Relaxed structures: Pnma Ni2Si(100) on Im-3m Fe(110)

2 cells of Ni2Si(100) on 9 of Fe(110), with [001] along [1-12]; the film is strained by +0.3% and +0.0% in the plane and +0.3% along its normal. The learned potential PET-MAD placed the film on the substrate, for up to three pairs of terminations. DFT then relaxed up to 6 Å on each side of the interface, with the rest of the substrate held and the rest of the film rigid, and the same atoms of each slab alone.

The interface (54 Fe, 40 Ni and 20 Si atoms), relaxed in r2SCAN+rVV10:
114
Lattice="0 6.9932 0 -7.4174 0 0 0 0 38.4" pbc="T T F"
Fe -6.593 1.165 7.644
Fe -4.121 1.165 7.644
Fe -1.648 1.165 7.644
Fe -4.945 3.497 7.644
Fe -2.473 3.497 7.644
Fe 0 3.497 7.644
Fe -5.769 5.828 7.644
Fe -3.297 5.828 7.644
Fe -0.824 5.828 7.644
Fe -4.945 0 9.662
Fe -2.473 0 9.662
Fe 0 0 9.662
Fe -5.769 2.331 9.662
Fe -3.297 2.331 9.662
Fe -0.824 2.331 9.662
Fe -6.593 4.662 9.662
Fe -4.121 4.662 9.662
Fe -1.648 4.662 9.662
Fe -6.593 1.165 11.681
Fe -4.121 1.165 11.681
Fe -1.648 1.165 11.681
Fe -4.945 3.497 11.681
Fe -2.473 3.497 11.681
Fe 0 3.497 11.681
Fe -5.769 5.828 11.681
Fe -3.297 5.828 11.681
Fe -0.824 5.828 11.681
Fe -2.475 0 13.703
Fe -0.004 0 13.681
Fe -5.77 2.328 13.695
Fe -3.3 2.335 13.69
Fe -0.826 2.329 13.685
Fe -6.592 4.664 13.697
Fe -4.118 4.662 13.694
Fe -1.646 4.661 13.696
Fe -4.945 6.984 13.689
Fe -6.617 1.126 15.689
Fe -4.135 1.148 15.69
Fe -1.645 1.192 15.707
Fe -4.942 3.516 15.706
Fe -2.48 3.492 15.695
Fe -0.012 3.471 15.694
Fe -5.755 5.845 15.7
Fe -3.299 5.811 15.726
Fe -0.806 5.863 15.692
Fe -2.472 0.045 17.637
Fe -5.787 2.244 17.571
Fe -6.611 4.699 17.624
Fe -1.63 4.719 17.625
Fe -3.346 2.299 17.686
Fe -0.816 2.376 17.841
Fe -4.929 6.984 17.81
Fe -4.128 4.669 17.868
Fe -0.03 6.982 17.927
Ni -5.916 3.465 19.473
Ni -2.402 3.5 19.471
Si -2.222 1.212 19.747
Si -6.092 1.178 19.796
Ni -5.942 5.916 19.806
Ni -2.395 5.943 19.768
Si -0.453 4.722 19.86
Ni -4.163 2.284 20.524
Si -4.163 4.658 20.456
Ni -0.444 2.475 20.565
Ni -0.467 6.941 21.073
Ni -4.161 6.97 21.182
Ni -6.136 4.232 21.711
Ni -2.185 4.252 21.699
Ni -6.03 1.67 22.124
Ni -2.298 1.669 22.095
Si -6.037 6.418 22.411
Si -2.296 6.425 22.431
Si -4.163 2.926 22.687
Si -0.459 2.941 22.787
Ni -4.167 5.182 23.05
Ni -0.456 5.23 23.138
Ni -4.163 0.717 23.604
Ni -0.46 0.719 23.589
Ni -5.992 3.499 24.06
Ni -2.342 3.496 24.053
Ni -6.02 6.008 24.714
Ni -2.311 6.008 24.714
Si -6.02 1.295 24.903
Si -2.311 1.295 24.903
Si -4.166 4.792 25.303
Si -0.457 4.792 25.303
Ni -4.166 2.511 25.492
Ni -0.457 2.511 25.492
Ni -4.166 0.068 26.067
Ni -0.457 0.068 26.067
Ni -6.022 4.065 26.507
Ni -2.313 4.065 26.507
Ni -6.019 1.642 27.16
Ni -2.31 1.642 27.16
Si -6.019 6.346 27.235
Si -2.31 6.346 27.235
Si -4.163 2.827 27.803
Si -0.454 2.827 27.803
Ni -4.165 5.117 27.834
Ni -0.457 5.117 27.834
Ni -4.163 0.563 28.478
Ni -0.455 0.563 28.478
Ni -6.019 3.558 29.005
Ni -2.31 3.558 29.005
Ni -6.019 5.957 29.469
Ni -2.31 5.957 29.469
Si -6.018 1.174 30.07
Si -2.309 1.174 30.07
Si -4.163 4.722 30.123
Si -0.454 4.722 30.123
Ni -4.163 2.44 30.158
Ni -0.455 2.44 30.158
Ni -4.165 6.937 30.776
Ni -0.456 6.937 30.776

The strained slab of Pnma Ni2Si(100) alone (40 Ni and 20 Si atoms), relaxed in r2SCAN+rVV10:
60
Lattice="0 6.9932 0 -7.4174 0 0 0 0 25.6" pbc="T T F"
Ni -6.034 3.451 7.047
Ni -2.327 3.451 7.047
Si -6.034 1.259 7.684
Si -2.327 1.259 7.684
Si -4.181 4.677 7.674
Si -0.472 4.675 7.671
Ni -6.036 5.961 7.702
Ni -2.325 5.961 7.702
Ni -4.18 2.459 8.334
Ni -0.472 2.458 8.332
Ni -4.18 0.049 8.855
Ni -0.472 0.05 8.856
Ni -6.035 4.11 9.376
Ni -2.325 4.11 9.376
Ni -6.035 1.628 9.976
Ni -2.326 1.628 9.976
Si -6.035 6.327 10.083
Si -2.326 6.327 10.083
Si -4.18 2.902 10.527
Si -0.472 2.902 10.525
Ni -4.18 5.167 10.771
Ni -0.472 5.168 10.771
Ni -4.181 0.639 11.345
Ni -0.472 0.64 11.345
Ni -6.035 3.519 11.793
Ni -2.326 3.519 11.793
Ni -6.035 6.011 12.422
Ni -2.326 6.011 12.422
Si -6.035 1.299 12.611
Si -2.326 1.299 12.611
Si -4.181 4.795 13.011
Si -0.472 4.795 13.011
Ni -4.181 2.515 13.2
Ni -0.472 2.515 13.2
Ni -4.181 0.071 13.774
Ni -0.472 0.071 13.774
Ni -6.037 4.069 14.215
Ni -2.328 4.069 14.215
Ni -6.034 1.645 14.868
Ni -2.325 1.645 14.868
Si -6.034 6.349 14.943
Si -2.325 6.349 14.943
Si -4.178 2.831 15.511
Si -0.469 2.831 15.511
Ni -4.18 5.121 15.542
Ni -0.472 5.121 15.542
Ni -4.178 0.567 16.186
Ni -0.47 0.567 16.186
Ni -6.034 3.562 16.712
Ni -2.325 3.562 16.712
Ni -6.034 5.961 17.177
Ni -2.325 5.961 17.177
Si -6.033 1.178 17.778
Si -2.324 1.178 17.778
Si -4.178 4.726 17.831
Si -0.469 4.726 17.831
Ni -4.178 2.444 17.866
Ni -0.47 2.444 17.866
Ni -4.18 6.941 18.483
Ni -0.471 6.941 18.483

The interface (54 Fe, 40 Ni and 20 Si atoms), relaxed in r2SCAN+rVV10:
114
Lattice="0 6.9932 0 -7.4174 0 0 0 0 36" pbc="T T F"
Fe -6.593 1.165 6.504
Fe -4.121 1.165 6.504
Fe -1.648 1.165 6.504
Fe -4.945 3.497 6.504
Fe -2.473 3.497 6.504
Fe 0 3.497 6.504
Fe -5.769 5.828 6.504
Fe -3.297 5.828 6.504
Fe -0.824 5.828 6.504
Fe -4.945 0 8.523
Fe -2.473 0 8.523
Fe 0 0 8.523
Fe -5.769 2.331 8.523
Fe -3.297 2.331 8.523
Fe -0.824 2.331 8.523
Fe -6.593 4.662 8.523
Fe -4.121 4.662 8.523
Fe -1.648 4.662 8.523
Fe -6.593 1.165 10.542
Fe -4.121 1.165 10.542
Fe -1.648 1.165 10.542
Fe -4.945 3.497 10.542
Fe -2.473 3.497 10.542
Fe 0 3.497 10.542
Fe -5.769 5.828 10.542
Fe -3.297 5.828 10.542
Fe -0.824 5.828 10.542
Fe -7.415 0.001 12.536
Fe -6.599 4.65 12.545
Fe -4.937 6.992 12.548
Fe -2.473 0.001 12.559
Fe -5.756 2.335 12.556
Fe -3.29 2.337 12.571
Fe -0.821 2.333 12.556
Fe -4.122 4.659 12.574
Fe -1.658 4.658 12.553
Fe -6.579 1.176 14.531
Fe -5.773 5.796 14.51
Fe -0.842 5.806 14.506
Fe -4.103 1.174 14.563
Fe -1.637 1.178 14.578
Fe -7.411 3.486 14.569
Fe -4.933 3.496 14.62
Fe -2.462 3.513 14.594
Fe -3.298 5.824 14.61
Fe -7.362 6.881 16.404
Fe -4.961 6.896 16.457
Fe -2.411 0.076 16.628
Fe -5.795 2.23 16.628
Fe -3.299 2.388 16.601
Fe -6.582 4.616 16.584
Fe -1.62 4.771 16.599
Fe -0.832 2.4 16.668
Fe -4.114 4.681 16.8
Ni -0.423 0.79 18.333
Ni -4.117 0.925 18.28
Ni -5.851 3.602 18.613
Ni -2.366 3.635 18.564
Ni -5.911 6.147 18.732
Ni -2.31 6.152 18.924
Si -0.394 4.895 18.952
Si -5.984 1.411 19.392
Si -2.257 1.463 19.355
Si -4.125 4.904 19.463
Ni -0.403 2.756 19.928
Ni -4.108 2.68 20.076
Ni -0.388 0.008 20.546
Ni -4.142 0.078 20.549
Ni -2.219 4.439 20.94
Ni -6.018 4.476 20.935
Ni -5.977 1.909 21.62
Ni -2.247 1.898 21.612
Si -5.98 6.611 21.85
Si -2.255 6.599 21.808
Si -0.405 3.188 22.115
Si -4.11 3.157 22.22
Ni -4.112 5.395 22.464
Ni -0.413 5.406 22.499
Ni -4.111 0.901 23.007
Ni -0.406 0.921 23.003
Ni -5.982 3.762 23.427
Ni -2.245 3.761 23.429
Ni -5.968 6.258 24.108
Ni -2.259 6.258 24.108
Si -5.968 1.546 24.297
Si -2.259 1.546 24.297
Si -4.113 5.043 24.696
Si -0.405 5.043 24.696
Ni -4.114 2.759 24.9
Ni -0.405 2.759 24.9
Ni -4.114 0.32 25.475
Ni -0.406 0.32 25.475
Ni -5.969 4.307 25.876
Ni -2.26 4.307 25.876
Ni -5.968 1.904 26.59
Ni -2.259 1.904 26.59
Si -5.966 6.602 26.662
Si -2.258 6.602 26.662
Si -4.112 3.09 27.209
Si -0.404 3.09 27.209
Ni -4.113 5.393 27.166
Ni -0.405 5.393 27.166
Ni -4.113 0.783 27.973
Ni -0.404 0.783 27.973
Ni -5.968 3.955 28.37
Ni -2.26 3.955 28.37
Ni -5.968 6.322 28.93
Ni -2.259 6.322 28.93
Si -5.968 1.632 29.061
Si -2.26 1.632 29.061
Si -4.114 5.075 29.436
Si -0.405 5.075 29.436
Ni -4.114 2.798 29.524
Ni -0.405 2.798 29.524

The strained slab of Pnma Ni2Si(100) alone (40 Ni and 20 Si atoms), relaxed in r2SCAN+rVV10:
60
Lattice="0 6.9932 0 -7.4174 0 0 0 0 25.6" pbc="T T F"
Ni -4.099 0.532 7.174
Ni -0.391 0.531 7.174
Ni -5.953 3.878 7.464
Ni -2.245 3.878 7.464
Si -5.954 1.619 7.929
Si -2.245 1.619 7.929
Si -4.099 5.101 8.001
Si -0.391 5.101 7.997
Ni -5.954 6.315 8.267
Ni -2.245 6.315 8.267
Ni -4.099 2.786 8.65
Ni -0.391 2.787 8.65
Ni -4.099 0.347 9.513
Ni -0.391 0.348 9.513
Ni -5.953 4.433 9.861
Ni -2.245 4.433 9.861
Ni -5.954 1.93 10.309
Ni -2.245 1.93 10.309
Si -5.954 6.635 10.655
Si -2.245 6.635 10.655
Si -4.099 3.195 10.888
Si -0.391 3.195 10.888
Ni -4.099 5.443 11.326
Ni -0.391 5.443 11.326
Ni -4.1 0.998 11.872
Ni -0.391 0.998 11.872
Ni -5.954 3.735 12.263
Ni -2.245 3.735 12.263
Ni -5.954 6.267 12.947
Ni -2.245 6.267 12.947
Si -5.954 1.555 13.136
Si -2.245 1.555 13.136
Si -4.1 5.051 13.536
Si -0.391 5.051 13.536
Ni -4.1 2.767 13.739
Ni -0.391 2.767 13.739
Ni -4.1 0.328 14.314
Ni -0.392 0.328 14.314
Ni -5.955 4.316 14.715
Ni -2.246 4.316 14.715
Ni -5.954 1.912 15.429
Ni -2.245 1.912 15.429
Si -5.953 6.611 15.501
Si -2.244 6.611 15.501
Si -4.099 3.098 16.048
Si -0.39 3.098 16.048
Ni -4.099 5.402 16.006
Ni -0.391 5.402 16.006
Ni -4.099 0.792 16.812
Ni -0.39 0.792 16.812
Ni -5.955 3.963 17.209
Ni -2.246 3.963 17.209
Ni -5.954 6.331 17.769
Ni -2.246 6.331 17.769
Si -5.955 1.64 17.9
Si -2.246 1.64 17.9
Si -4.1 5.084 18.274
Si -0.391 5.084 18.274
Ni -4.1 2.807 18.363
Ni -0.391 2.807 18.363

The interface (54 Fe, 40 Ni and 20 Si atoms), relaxed in r2SCAN+rVV10:
114
Lattice="0 6.9932 0 -7.4174 0 0 0 0 38.4" pbc="T T F"
Fe -6.593 1.165 7.628
Fe -4.121 1.165 7.628
Fe -1.648 1.165 7.628
Fe -4.945 3.497 7.628
Fe -2.473 3.497 7.628
Fe 0 3.497 7.628
Fe -5.769 5.828 7.628
Fe -3.297 5.828 7.628
Fe -0.824 5.828 7.628
Fe -4.945 0 9.646
Fe -2.473 0 9.646
Fe 0 0 9.646
Fe -5.769 2.331 9.646
Fe -3.297 2.331 9.646
Fe -0.824 2.331 9.646
Fe -6.593 4.662 9.646
Fe -4.121 4.662 9.646
Fe -1.648 4.662 9.646
Fe -6.593 1.165 11.665
Fe -4.121 1.165 11.665
Fe -1.648 1.165 11.665
Fe -4.945 3.497 11.665
Fe -2.473 3.497 11.665
Fe 0 3.497 11.665
Fe -5.769 5.828 11.665
Fe -3.297 5.828 11.665
Fe -0.824 5.828 11.665
Fe -4.944 0.008 13.684
Fe -0.003 0.003 13.672
Fe -5.77 2.33 13.669
Fe -3.301 2.328 13.691
Fe -0.832 2.334 13.666
Fe -6.592 4.665 13.666
Fe -4.124 4.668 13.686
Fe -1.656 4.66 13.675
Fe -2.478 6.99 13.68
Fe -6.589 1.19 15.663
Fe -4.133 1.159 15.745
Fe -1.669 1.173 15.671
Fe -4.96 3.483 15.671
Fe -2.482 3.496 15.714
Fe -0.015 3.498 15.653
Fe -3.303 5.842 15.701
Fe -0.836 5.813 15.665
Fe -5.763 5.855 15.686
Fe -0.035 0.014 17.55
Fe -6.632 4.62 17.632
Fe -4.158 4.631 17.611
Fe -2.453 0.044 17.726
Fe -5.767 2.348 17.744
Fe -0.809 2.383 17.688
Fe -3.274 2.382 17.781
Fe -1.658 4.695 17.786
Fe -5.021 6.964 17.933
Si -7.109 1.185 19.552
Ni -3.421 5.74 19.619
Ni -7.225 5.843 19.628
Si -3.515 1.002 19.681
Si -5.343 4.568 19.735
Ni -1.681 2.326 20.013
Ni -5.25 2.333 20.187
Si -1.596 4.592 20.16
Ni -5.321 6.863 20.819
Ni -1.63 6.961 20.855
Ni -7.102 3.88 21.211
Ni -3.527 3.889 21.26
Ni -7.171 1.419 21.833
Ni -3.48 1.427 21.922
Si -7.181 6.13 22.036
Si -3.475 6.127 22.025
Si -1.612 2.652 22.323
Si -5.333 2.654 22.461
Ni -1.616 4.929 22.648
Ni -5.332 4.936 22.69
Ni -5.34 0.41 23.299
Ni -1.61 0.429 23.305
Ni -7.214 3.273 23.684
Ni -3.447 3.288 23.7
Ni -7.19 5.774 24.315
Ni -3.472 5.778 24.311
Si -7.185 1.061 24.53
Si -3.475 1.061 24.523
Si -5.33 4.567 24.931
Si -1.622 4.567 24.931
Ni -5.33 2.287 25.12
Ni -1.622 2.287 25.12
Ni -5.33 6.808 25.753
Ni -1.622 6.808 25.753
Ni -7.186 3.896 26.13
Ni -3.478 3.896 26.13
Ni -7.183 1.415 26.76
Ni -3.475 1.415 26.76
Si -7.183 6.129 27.009
Si -3.474 6.129 27.009
Si -5.329 2.608 27.39
Si -1.62 2.608 27.39
Ni -5.329 4.908 27.615
Ni -1.621 4.908 27.615
Ni -5.327 0.384 28.177
Ni -1.619 0.384 28.177
Ni -7.183 3.37 28.497
Ni -3.474 3.37 28.497
Ni -7.183 5.787 29.279
Ni -3.474 5.787 29.279
Ni -5.329 2.309 29.765
Ni -1.62 2.309 29.765
Si -7.183 1.073 29.884
Si -3.474 1.073 29.884
Si -5.329 4.611 29.981
Si -1.62 4.611 29.981
Ni -5.329 6.857 30.53
Ni -1.62 6.857 30.53
Ni -7.183 3.593 30.812
Ni -3.474 3.593 30.812

The strained slab of Pnma Ni2Si(100) alone (40 Ni and 20 Si atoms), relaxed in r2SCAN+rVV10:
60
Lattice="0 6.9932 0 -7.4174 0 0 0 0 25.6" pbc="T T F"
Si -7.188 1.196 7.231
Si -3.48 1.196 7.231
Ni -7.188 5.87 7.253
Ni -3.48 5.87 7.253
Si -5.334 4.661 7.651
Si -1.625 4.661 7.651
Ni -5.334 2.371 7.754
Ni -1.625 2.371 7.754
Ni -5.334 6.991 8.325
Ni -1.625 6.991 8.325
Ni -7.188 3.833 8.74
Ni -3.48 3.833 8.74
Ni -7.189 1.412 9.516
Ni -3.48 1.412 9.516
Si -7.188 6.119 9.569
Si -3.48 6.119 9.569
Si -5.334 2.644 10.009
Si -1.625 2.644 10.009
Ni -5.334 4.93 10.184
Ni -1.625 4.93 10.184
Ni -5.334 0.375 10.848
Ni -1.625 0.375 10.848
Ni -7.188 3.297 11.248
Ni -3.48 3.297 11.248
Ni -7.189 5.774 11.854
Ni -3.48 5.774 11.854
Si -7.189 1.06 12.073
Si -3.48 1.06 12.073
Si -5.334 4.569 12.479
Si -1.626 4.569 12.479
Ni -5.334 2.289 12.669
Ni -1.626 2.289 12.669
Ni -5.334 6.81 13.302
Ni -1.626 6.81 13.302
Ni -7.19 3.898 13.679
Ni -3.482 3.898 13.679
Ni -7.187 1.417 14.309
Ni -3.479 1.417 14.309
Si -7.187 6.131 14.558
Si -3.478 6.131 14.558
Si -5.332 2.61 14.938
Si -1.624 2.61 14.938
Ni -5.333 4.91 15.164
Ni -1.625 4.91 15.164
Ni -5.331 0.386 15.726
Ni -1.623 0.386 15.726
Ni -7.187 3.372 16.046
Ni -3.478 3.372 16.046
Ni -7.186 5.789 16.827
Ni -3.478 5.789 16.827
Ni -5.333 2.311 17.314
Ni -1.624 2.311 17.314
Si -7.187 1.074 17.432
Si -3.478 1.074 17.432
Si -5.332 4.613 17.53
Si -1.624 4.613 17.53
Ni -5.333 6.859 18.078
Ni -1.624 6.859 18.078
Ni -7.186 3.595 18.361
Ni -3.478 3.595 18.361
